Relaxed surfaces of AlFSn7Ga16O39 (Pm)

Miller indices refer to the conventional cell with roughly a = 10.1 Å, b = 7.4 Å, c = 9.9 Å, beta = 90.2°. A slab's termination, or an adsorbate's site, needn't be the most stable one. Unless it was free, the lattice is the bulk crystal's, which may come from another functional.

A (021) slab (3 Al, 3 F, 48 Ga, 117 O and 21 Sn atoms), relaxed in r2SCAN with the first 64 atoms held:
192
Lattice="10.16 0 0 -0.0352 21.1768 0 0 0 23.4545" pbc="T T F"
O 1.796 0.196 10.63
O 8.374 0.198 10.632
O 8.437 5.478 10.629
O 1.778 10.78 10.62
O 8.357 10.781 10.617
O 1.699 16.087 10.621
O 8.372 16.083 10.623
O 1.812 5.337 10.682
O 4.962 4.8 10.883
O 5.04 10.071 10.879
O 5.165 15.354 10.896
O 5.022 20.667 10.901
Al 10.091 4.418 11.026
Sn -0.012 9.647 11.045
Sn 10.124 14.948 11.048
Sn -0.029 20.239 11.054
Ga 7.2 3.886 11.225
Ga 3.178 3.954 11.199
Ga 3.116 9.118 11.248
Ga 7.032 9.151 11.216
Ga 3.06 14.408 11.25
Ga 7.002 14.463 11.229
Ga 3.099 19.706 11.249
Ga 7.014 19.753 11.252
F 1.256 3.06 11.534
O 8.907 3.114 11.514
O 1.381 8.302 11.478
O 8.752 8.34 11.531
O 1.352 13.614 11.547
O 8.712 13.642 11.537
O 8.734 18.934 11.546
O 1.364 18.94 11.611
O 3.601 2.231 11.845
O 6.527 2.223 11.848
O 6.485 7.469 11.848
O 3.637 7.44 11.884
O 3.643 12.741 11.874
O 6.442 12.773 11.862
O 3.62 18.024 11.871
O 6.467 18.069 11.879
Ga 8.286 1.453 12.136
Ga 1.992 1.278 12.201
Ga 1.88 6.601 12.165
Ga 8.23 6.636 12.151
Ga 1.92 11.939 12.174
Ga 8.166 11.965 12.165
Ga 1.862 17.206 12.21
Ga 8.212 17.242 12.198
Sn 5.096 0.93 12.332
Sn 5.064 16.755 12.346
Sn 5.081 6.171 12.359
Sn 5.054 11.45 12.358
O 0.033 0.5 12.493
O 0.021 5.615 12.462
O 0.008 11.038 12.512
O 0.003 16.267 12.634
O 6.895 5.045 12.733
O 3.264 15.581 12.734
O 3.281 5.031 12.837
O 3.246 10.308 12.785
O 6.864 10.342 12.772
O 6.877 15.66 12.804
O 3.244 20.946 12.766
O 6.823 20.943 12.768
O 1.774 9.225 7.144
O 1.765 3.931 7.183
O 8.364 3.959 7.238
O 8.326 9.24 7.166
O 8.456 14.479 7.2
O 1.785 19.761 7.155
O 8.319 19.791 7.169
O 1.714 14.191 7.273
O 5.062 13.855 7.44
O 5.098 3.209 7.474
O 5.032 8.533 7.481
O 5.04 19.058 7.509
Sn 10.133 8.257 7.583
Sn -0.015 18.814 7.586
Sn 10.147 2.975 7.688
Ga 3.28 13.226 7.809
Ga 7.114 13.164 7.83
Al 10.055 13.528 7.788
O 1.386 1.565 7.944
O 8.734 1.588 7.946
Ga 3.129 2.51 7.855
Ga 6.987 2.543 7.895
O 8.733 6.891 7.933
Ga 3.135 7.812 7.881
Ga 6.978 7.854 7.88
O 1.365 17.381 7.876
Ga 3.116 18.361 7.876
Ga 6.991 18.41 7.887
O 1.372 6.899 8.044
O 8.798 12.213 7.954
O 8.751 17.473 8.002
O 3.65 0.74 8.238
O 3.491 11.413 8.185
O 6.455 11.413 8.231
O 6.503 16.64 8.234
O 6.485 0.767 8.295
O 3.622 6.044 8.275
O 6.481 6.095 8.329
F 1.016 12.109 8.297
O 3.607 16.589 8.257
Ga 8.203 10.578 8.612
Ga 1.86 15.707 8.613
Ga 8.243 15.778 8.6
Ga 1.898 21.08 8.625
Ga 8.175 21.102 8.635
Ga 1.885 5.196 8.694
Ga 8.221 5.251 8.684
Ga 1.896 10.453 8.685
Sn 5.062 4.759 8.8
Sn 5.03 10.121 8.77
Sn 5.09 15.368 8.82
Sn 5.033 20.625 8.807
O 0.006 9.66 9.03
O 0.009 14.838 9.03
O -0.009 20.241 9.031
O 0.039 4.313 9.196
O 3.244 3.657 9.323
O 3.229 9.038 9.329
O 6.868 9.057 9.325
O 6.898 14.294 9.321
O 3.192 19.565 9.349
O 6.875 3.73 9.374
O 3.275 14.295 9.383
O 6.875 19.597 9.356
O 8.356 1.519 14.044
O 8.345 6.803 14.044
O 1.819 1.542 14.065
O 1.771 6.815 14.051
O 1.841 12.092 14.075
O 8.354 12.123 14.069
O 1.849 17.273 14.103
O 8.355 17.378 14.065
O 5.055 0.867 14.349
O 5.143 6.132 14.377
O 5.034 11.451 14.379
O 4.991 16.748 14.366
Al 10.016 16.37 14.535
Sn 0.007 0.466 14.599
Sn -0.01 5.727 14.556
Sn -0.001 11.058 14.604
Ga 7.066 15.932 14.747
Ga 3.168 15.977 14.722
Ga 6.991 21.149 14.734
Ga 3.125 5.26 14.781
Ga 7.014 5.293 14.764
Ga 3.141 10.569 14.765
Ga 7.016 10.605 14.784
Ga 3.113 21.141 14.777
O 1.408 4.443 15.149
O 8.725 4.451 15.143
F 1.143 15.088 15.07
O 8.767 15.094 15.098
O 1.38 20.308 15.094
O 8.718 20.329 15.116
O 1.415 9.757 15.169
O 8.735 9.769 15.155
O 6.465 3.624 15.431
O 6.48 8.942 15.45
O 6.383 14.288 15.382
O 3.626 19.479 15.437
Ga 8.224 2.68 15.526
O 3.664 3.629 15.541
Ga 1.896 7.968 15.533
Ga 8.254 7.975 15.537
O 3.671 8.92 15.469
Ga 8.175 13.372 15.468
O 3.457 14.275 15.459
Ga 1.824 18.503 15.52
Ga 8.272 18.541 15.525
O 6.463 19.504 15.451
Ga 1.911 2.675 15.575
Ga 1.885 13.198 15.593
Sn 5.073 2.243 15.823
Sn 5.088 7.553 15.812
Sn 5.016 12.911 15.781
O -0.019 17.772 15.792
Sn 5.052 18.145 15.839
O 0.003 2.002 15.945
O 10.143 7.291 15.915
O 0.075 12.626 15.938
O 6.893 1.282 16.22
O 3.269 6.579 16.214
O 6.87 11.972 16.205
O 6.866 17.173 16.235
O 3.265 1.261 16.251
O 6.909 6.608 16.255
O 3.285 11.901 16.279
O 3.253 17.159 16.302

A (101) slab (2 Al, 2 F, 32 Ga, 78 O and 14 Sn atoms), relaxed in r2SCAN with the first 50 atoms held:
128
Lattice="7.4256 0 0 0 14.1845 0 0 0 28.8283" pbc="T T F"
O 3.713 3.531 11.603
O 0 3.584 11.793
O 1.864 1.197 11.962
O 5.562 1.197 11.962
Ga 0 9.119 12.182
Ga 3.713 9.249 12.169
O 0 11.399 12.471
O 3.713 11.391 12.497
O 1.848 9.509 12.706
O 5.577 9.509 12.706
Ga 1.837 11.67 13.022
Ga 5.588 11.67 13.022
F 0 5.681 13.143
O 3.713 5.626 13.248
O 1.912 3.262 13.565
O 5.514 3.262 13.565
Ga 0 3.639 13.804
Ga 3.713 3.811 13.836
Sn 1.863 1.111 13.94
Sn 5.562 1.111 13.94
O 1.839 13.317 13.924
O 5.586 13.317 13.924
O 0 8.467 14.243
O 3.713 8.509 14.276
O 0 1.732 14.404
O 3.713 1.6 14.586
Sn 1.851 9.075 14.826
Sn 5.574 9.075 14.826
O 1.848 11.048 14.846
O 5.577 11.048 14.846
Ga 3.713 6.469 14.924
Ga 0 6.485 15.018
O 1.851 6.949 15.211
O 5.574 6.949 15.211
O 0 4.623 15.415
O 3.713 4.639 15.516
Ga 1.831 12.689 15.778
Ga 5.594 12.689 15.778
O 1.818 0.643 16.056
O 5.608 0.643 16.056
O 0 12.926 16.316
O 3.713 12.947 16.271
Ga 3.713 0.951 16.55
Ga 0 0.814 16.667
O 1.785 9.066 16.809
O 5.64 9.066 16.809
O 0 6.691 17.07
O 3.713 6.738 17.097
Ga 1.856 7.234 17.418
Ga 5.57 7.234 17.418
O 0 1.814 7.138
O 3.713 1.717 7.293
O 1.878 4.336 7.577
O 5.548 4.336 7.577
Sn 1.823 2.4 7.775
Sn 5.602 2.4 7.775
Ga 3.713 13.963 8.039
O 1.81 0.208 8.062
O 5.616 0.208 8.062
Ga 0 13.821 8.081
O 3.713 12.139 8.226
O 0 12.01 8.302
Ga 1.837 5.693 8.783
Ga 5.589 5.693 8.783
O 1.869 7.657 8.882
O 5.557 7.657 8.882
O 3.713 5.894 9.233
O 0 5.917 9.264
Ga 0 7.971 9.537
Ga 3.713 8.065 9.465
O 1.771 2.232 9.739
O 5.655 2.232 9.739
O 0 14.063 10.05
O 3.713 14.147 10.005
Sn 3.713 11.821 10.171
Ga 1.843 0.362 10.316
Ga 5.583 0.362 10.316
O 0 9.733 10.324
O 3.713 9.819 10.259
Sn 0 11.751 10.255
O 1.762 5.113 10.871
O 5.664 5.113 10.871
O 1.87 12.392 10.867
O 5.556 12.392 10.867
Al 0 5.603 11.208
Sn 3.713 5.606 11.283
O 3.713 7.59 11.312
Ga 1.832 3.086 11.391
Ga 5.593 3.086 11.391
O 0 7.419 11.362
O 0 2.564 17.444
O 3.713 2.628 17.441
Sn 0 4.549 17.419
Sn 3.713 4.612 17.463
O 1.844 5.159 18.014
O 5.582 5.159 18.014
O 1.756 12.006 18.014
O 5.67 12.006 18.014
Ga 1.836 9.988 18.391
Ga 5.59 9.988 18.391
Al 0 12.612 18.4
O 0 0.248 18.531
O 3.713 0.395 18.459
Sn 3.713 12.588 18.555
O 0 10.234 18.828
O 3.713 10.34 18.772
O 1.896 8.098 19.058
O 5.529 8.098 19.058
Ga 0 2.034 19.28
Ga 3.713 2.119 19.278
O 0 4.212 19.548
O 3.713 4.212 19.573
O 1.848 2.473 19.899
O 5.578 2.473 19.899
Ga 1.842 4.449 20.035
Ga 5.584 4.449 20.035
F 0 12.289 20.229
O 3.713 12.347 20.521
Ga 0 10.347 20.707
Ga 3.713 10.535 20.766
O 1.845 10.069 20.912
O 5.581 10.069 20.912
Sn 1.877 7.808 20.996
Sn 5.548 7.808 20.996
O 1.867 5.864 21.179
O 5.559 5.864 21.179
O 0 8.402 21.505
O 3.713 8.454 21.554

A (010) slab (2 Al, 2 F, 32 Ga, 78 O and 14 Sn atoms), relaxed in r2SCAN with the first 64 atoms held:
128
Lattice="9.9162 0 0 0.018 10.16 0 0 0 27.3668" pbc="T T F"
O 2.3 0.022 10.853
O 9.468 1.37 10.853
O 6.828 1.722 10.853
Ga 1.341 1.935 10.853
Ga 8.623 3.08 10.853
O 3.085 3.259 10.853
O 0.488 3.659 10.853
Sn 1.869 5.069 10.853
O 7.617 5.187 10.853
O 0.459 6.459 10.853
O 3.055 6.876 10.853
Ga 8.571 7.022 10.853
Ga 1.325 8.182 10.853
O 6.844 8.395 10.853
O 9.451 8.73 10.853
Sn 8.059 10.145 10.853
Sn 3.089 0 12.714
O 1.881 1.793 12.714
Ga 6.337 1.886 12.733
Ga 3.661 3.127 12.71
O 8.046 3.285 12.654
O 5.456 3.645 12.702
O 2.643 5.053 12.721
Sn 6.814 5.087 12.702
O 5.421 6.493 12.726
O 8.003 6.898 12.748
Ga 3.626 7.043 12.728
Ga 6.311 8.236 12.734
O 1.892 8.371 12.717
O 4.498 8.762 12.717
O 7.362 0.025 12.801
O 4.503 1.391 12.78
O 2.247 0.029 14.566
F 9.432 1.257 14.566
O 7.001 1.817 14.566
Ga 1.419 1.99 14.566
Ga 8.48 3.181 14.566
O 3.032 3.274 14.566
O 0.405 3.6 14.566
O 7.579 4.966 14.566
Sn 1.796 5.093 14.566
O 0.418 6.526 14.566
O 3.043 6.852 14.566
Ga 8.559 7.202 14.566
Ga 1.244 8.284 14.566
O 6.862 8.442 14.566
O 9.387 8.908 14.566
Al 7.996 10.095 14.566
O 7.362 0.025 16.33
Sn 3.089 0 16.417
O 4.503 1.391 16.351
O 1.881 1.793 16.417
Ga 6.337 1.886 16.398
Ga 3.661 3.127 16.422
O 5.456 3.645 16.429
O 2.643 5.053 16.411
Sn 6.814 5.087 16.429
O 5.421 6.493 16.405
O 8.003 6.898 16.384
Ga 3.626 7.043 16.403
Ga 6.311 8.236 16.397
O 1.892 8.371 16.414
O 4.498 8.762 16.414
O 8.046 3.285 16.477
O 0.29 3.354 6.827
O 0.294 6.387 6.92
O 9.474 8.774 6.904
O 2.144 0.065 7.068
O 7.348 1.669 7.055
O 2.828 3.301 7.057
Sn 1.72 5.015 7.147
O 7.683 5.04 7.081
O 2.769 6.872 7.095
O 7.075 8.456 7.145
Ga 8.383 3.248 7.204
Ga 8.465 7.092 7.196
Ga 1.301 8.221 7.23
Ga 1.414 1.854 7.257
Al 8.169 10.051 7.37
F 9.619 0.953 7.738
O 4.523 1.383 8.817
Sn 3.075 0.002 8.91
Ga 6.371 1.861 8.901
Ga 3.648 3.117 8.944
O 5.464 3.625 8.856
Sn 6.822 5.095 8.942
O 5.409 6.493 8.893
Ga 3.591 7.012 8.918
Ga 6.299 8.25 8.915
O 4.464 8.734 8.893
O 7.299 0.002 8.963
O 1.959 1.856 9.044
O 2.614 5.055 8.97
O 8.028 6.883 9.009
O 1.859 8.379 9.02
O 8.024 3.289 9.068
O 6.816 1.752 18.234
O 3.106 3.244 18.246
O 3.087 6.887 18.23
O 6.842 8.37 18.224
O 2.321 0.023 18.29
Ga 1.36 1.925 18.349
Ga 8.613 3.124 18.329
O 7.616 5.155 18.283
O 0.485 6.472 18.346
Ga 8.577 7.012 18.323
Ga 1.348 8.203 18.326
Sn 8.052 10.153 18.302
O 9.456 1.395 18.369
O 0.506 3.657 18.384
Sn 1.906 5.07 18.356
O 9.452 8.733 18.358
Ga 6.358 1.886 20.049
Ga 3.597 6.995 20.046
Sn 3.142 0.001 20.138
Ga 3.604 3.164 20.066
O 7.861 3.277 20.129
Sn 6.794 5.09 20.124
Ga 6.372 8.272 20.057
O 2.084 1.805 20.203
O 2.834 5.075 20.174
O 7.858 6.907 20.194
O 2.091 8.35 20.164
O 7.154 10.151 20.171
O 5.38 6.501 20.335
O 4.564 1.412 20.364
O 5.396 3.658 20.378
O 4.571 8.748 20.368

A (10-1) slab (2 Al, 2 F, 32 Ga, 78 O and 14 Sn atoms), relaxed in r2SCAN with the first 50 atoms held:
128
Lattice="7.4256 0 0 0 14.2097 0 0 0 28.6615" pbc="T T F"
O 1.848 7.246 11.575
O 5.577 7.246 11.575
O 0 9.596 11.811
O 3.713 9.615 11.887
Ga 1.833 1.498 12.196
Ga 5.593 1.498 12.196
O 1.912 13.514 12.44
O 5.514 13.514 12.44
O 0 1.083 12.72
O 3.713 1.272 12.662
Ga 0 13.284 12.823
Ga 3.713 13.256 12.996
O 1.848 5.145 13.165
O 5.577 5.145 13.165
O 0 7.528 13.459
O 3.713 7.502 13.451
Ga 1.837 6.984 13.743
Ga 5.588 6.984 13.743
Sn 0 9.657 13.798
O 0 11.697 13.847
Sn 3.713 9.623 13.867
O 3.713 11.597 13.865
O 1.764 2.112 14.23
O 5.661 2.112 14.23
O 1.845 9.094 14.431
O 5.581 9.094 14.431
Al 0 1.746 14.734
Sn 3.713 1.666 14.744
Ga 1.831 4.253 14.828
Ga 5.594 4.253 14.828
O 3.713 13.888 14.796
F 0 13.994 14.849
O 0 3.721 15.079
O 3.713 3.767 15.099
O 1.839 6.122 15.411
O 5.586 6.122 15.411
Ga 0 12.14 15.698
Ga 3.713 12.233 15.68
O 0 10.093 15.953
O 3.713 10.067 16.002
O 1.851 11.957 16.166
O 5.574 11.957 16.166
Ga 1.856 9.759 16.506
Ga 5.57 9.759 16.506
O 0 1.622 16.558
O 3.713 1.705 16.729
O 1.818 4.027 16.974
O 5.608 4.027 16.974
Ga 0 3.42 17.159
Ga 3.713 3.541 17.294
O 1.742 8.902 7.299
O 5.683 8.902 7.299
O 3.713 6.414 7.454
F 0 6.597 7.694
Sn 3.713 8.369 7.688
Al 0 8.545 7.828
O 3.713 10.509 7.76
Ga 1.864 10.966 7.925
Ga 5.561 10.966 7.925
O 0 10.524 8.025
O 1.853 12.805 8.136
O 5.573 12.805 8.136
Ga 3.713 5.024 8.608
Ga 0 4.964 8.73
O 0 3.008 8.791
O 3.713 3.053 8.808
O 1.84 4.787 9.063
O 5.585 4.787 9.063
Ga 1.863 2.616 9.414
Ga 5.563 2.616 9.414
O 0 8.474 9.581
O 3.713 8.6 9.652
O 1.853 10.836 9.92
O 5.573 10.836 9.92
Ga 0 10.328 10.105
Sn 1.858 13.118 10.079
Sn 5.568 13.118 10.079
O 1.872 0.909 10.23
O 5.554 0.909 10.23
Ga 3.713 10.466 10.269
O 0 5.664 10.637
O 3.713 5.68 10.614
O 3.713 12.488 10.69
O 0 12.649 10.828
O 1.81 3.156 11.238
O 5.615 3.156 11.238
Sn 1.867 5.138 11.211
Sn 5.559 5.138 11.211
Ga 0 7.75 11.267
Ga 3.713 7.78 11.314
Sn 1.85 6.116 17.377
Sn 5.576 6.116 17.377
O 1.861 8.099 17.375
O 5.565 8.099 17.375
O 0 12.91 17.755
O 3.713 12.938 17.819
O 3.713 5.533 17.9
O 0 5.628 17.984
Ga 0 0.808 18.177
Ga 3.713 0.863 18.391
O 1.838 10.343 18.398
O 5.588 10.343 18.398
Sn 1.856 12.347 18.479
Sn 5.569 12.347 18.479
O 1.813 0.415 18.642
O 5.613 0.415 18.642
O 0 2.639 18.871
O 3.713 2.749 18.949
Ga 1.854 8.599 19.223
Ga 5.572 8.599 19.223
O 1.881 6.51 19.499
O 5.544 6.51 19.499
O 0 8.217 19.829
O 3.713 8.258 19.848
Ga 0 6.236 19.937
Ga 3.713 6.286 20.01
O 1.823 12.63 20.423
O 5.603 12.63 20.423
O 3.713 0.686 20.514
Ga 1.83 0.246 20.626
Ga 5.595 0.246 20.626
O 0 0.733 20.822
Sn 0 2.87 20.839
Sn 3.713 2.952 20.897
O 0 4.809 21.062
O 3.713 4.887 21.156
O 1.886 2.281 21.413
O 5.54 2.281 21.413
